Relaxed crystal structures

PtInSn (F-43m), relaxed in r2SCAN:
{"group": "F-43m", "cell": {"a": 6.429}, "sites": [["In", "4a", 0, 0, 0], ["Sn", "4b", 0.5, 0.5, 0.5], ["Pt", "4c", 0.25, 0.25, 0.25]]}

PtGaGe (F-43m), relaxed in r2SCAN:
{"group": "F-43m", "cell": {"a": 5.967}, "sites": [["Ga", "4a", 0, 0, 0], ["Ge", "4b", 0.5, 0.5, 0.5], ["Pt", "4c", 0.25, 0.25, 0.25]]}

PtInPb (F-43m), relaxed in r2SCAN:
{"group": "F-43m", "cell": {"a": 6.575}, "sites": [["In", "4a", 0, 0, 0], ["Pb", "4b", 0.5, 0.5, 0.5], ["Pt", "4c", 0.25, 0.25, 0.25]]}

PtGaSn (F-43m), relaxed in r2SCAN:
{"group": "F-43m", "cell": {"a": 6.213}, "sites": [["Ga", "4a", 0, 0, 0], ["Sn", "4b", 0.5, 0.5, 0.5], ["Pt", "4c", 0.25, 0.25, 0.25]]}

PtInSb (F-43m), relaxed in r2SCAN:
{"group": "F-43m", "cell": {"a": 6.477}, "sites": [["In", "4a", 0, 0, 0], ["Sb", "4b", 0.5, 0.5, 0.5], ["Pt", "4c", 0.25, 0.25, 0.25]]}

PtInSn (P4/nmm), relaxed in r2SCAN:
{"group": "P4/nmm", "origin": 2, "cell": {"a": 4.565, "c": 6.387}, "sites": [["In", "2a", 0.75, 0.25, 0], ["Sn", "2b", 0.75, 0.25, 0.5], ["Pt", "2c", 0.25, 0.25, 0.2552]]}

PtInSn (P4/mbm), relaxed in r2SCAN:
{"group": "P4/mbm", "cell": {"a": 6.592, "c": 5.677}, "sites": [["Pt", "4e", 0, 0, 0.2535], ["In", "4g", 0.1581, 0.6581, 0], ["Sn", "4h", 0.3423, 0.8423, 0.5]]}
